Relaxed surfaces of Li2BiS3 (P-1)

Miller indices refer to the conventional cell with roughly a = 5.6 Å, b = 6.9 Å, c = 7.3 Å, alpha = 78.9°, beta = 71.2°, gamma = 73.0°. A slab's termination, or an adsorbate's site, needn't be the most stable one. Unless it was free, the lattice is the bulk crystal's, which may come from another functional.

A (100) slab (4 Bi, 8 Li and 12 S atoms), relaxed in r2SCAN:
24
Lattice="6.7802 0 0 1.4982 7.2113 0 0 0 24.5831" pbc="T T F"
S 2.281 3.142 7.374
Bi 6.826 3.956 7.941
Li 3.281 1.239 8.34
S 5.811 1.61 8.841
S 4.089 6.24 8.943
Li 3.025 4.109 9.524
Li 1.963 6.97 9.822
S 7.428 4.851 10.267
S 4.564 2.203 10.433
Li 6.894 2.694 11.175
Bi 4.963 6.636 11.267
S 1.269 0.751 11.984
S 3.748 4.608 12.599
Bi 1.552 5.934 13.316
Li 4.903 2.664 13.409
S 7.233 3.156 14.15
S 4.369 0.508 14.316
Li 4.553 5.6 14.761
Li 1.993 1.25 15.059
S 2.426 6.33 15.641
S 5.987 3.748 15.742
Li 1.737 4.12 16.243
Bi 4.971 1.402 16.642
S 2.736 2.217 17.209

A (111) slab (6 Bi, 12 Li and 18 S atoms), relaxed in r2SCAN with the first 12 atoms held:
36
Lattice="7.6069 0 0 2.3669 7.2419 0 0 0 27.571" pbc="T T F"
S 4.965 7.182 11.975
Bi 7.869 5.567 12.19
S 2.459 4.247 12.633
Li 6.291 2.608 12.953
Li 2.938 1.969 13.252
S 6.769 0.33 13.572
Bi 3.726 6.253 14.016
S 6.63 4.637 14.23
S 4.134 1.519 15.355
Li 7.717 6.583 15.423
Li 8.431 3.585 15.529
S 2.04 1.407 15.596
S 6.041 1.491 7.227
Bi 3.299 7.207 7.411
S 5.663 5.773 7.655
Li 5.663 3.527 8.431
S 2.269 1.794 8.631
Li 8.838 3.943 8.894
Bi 4.596 0.373 8.973
S 2.164 6.106 9.431
Li 0.844 0.923 10.614
S 7.248 3.13 10.672
S 5.147 2.998 10.778
Li 3.975 5.181 10.837
S 1.96 5.448 16.646
Bi 4.844 3.879 16.844
S 7.02 2.581 17.356
Li 7.595 0.281 17.761
Li 2.761 1.04 18.029
S 6.173 5.987 18.205
Bi 8.374 4.744 18.769
S 3.712 3.092 19.018
Li 5.694 1.832 19.236
Li 4.455 5.29 19.742
S 1.117 0.164 19.883
S 9.029 7.093 20.062

A (101) slab (6 Bi, 12 Li and 18 S atoms), relaxed in r2SCAN with the first 16 atoms held:
36
Lattice="6.7802 0 0 -0.1742 7.6168 0 0 0 29.5945" pbc="T T F"
Li 4.561 3.924 11.741
S 2.188 4.311 12.241
S 5.652 6.137 12.292
Li 3.278 6.523 12.792
Li 6.453 0.569 13.419
S 5.144 2.557 13.791
S 2.058 0.568 14.027
Bi 6.475 4.887 14.371
Bi 3.037 3.08 15.223
S 0.673 7.399 15.568
S 4.367 5.41 15.803
Li 3.058 7.398 16.175
Li 6.234 1.444 16.803
S 3.86 1.83 17.303
S 0.544 3.656 17.354
Li 4.95 4.043 17.854
S 4.133 1.084 7.295
Li 4.921 3.085 8.265
Li 2.24 1.391 8.573
S 3.525 5.001 8.727
S 0.474 2.956 9.004
Bi 4.74 7.388 9.231
Bi 1.401 5.406 10.09
S 6.053 2.243 10.586
S 2.832 0.253 10.711
Li 1.532 2.149 11.47
Li 1.2 5.818 18.125
S 0.074 0.097 18.884
S 3.459 5.724 19.009
Bi 1.33 2.561 19.504
Bi 4.772 0.578 20.364
S 2.258 5.011 20.59
S 5.986 2.966 20.867
Li 0.492 6.576 21.021
Li 4.591 4.881 21.329
S 5.379 6.883 22.299
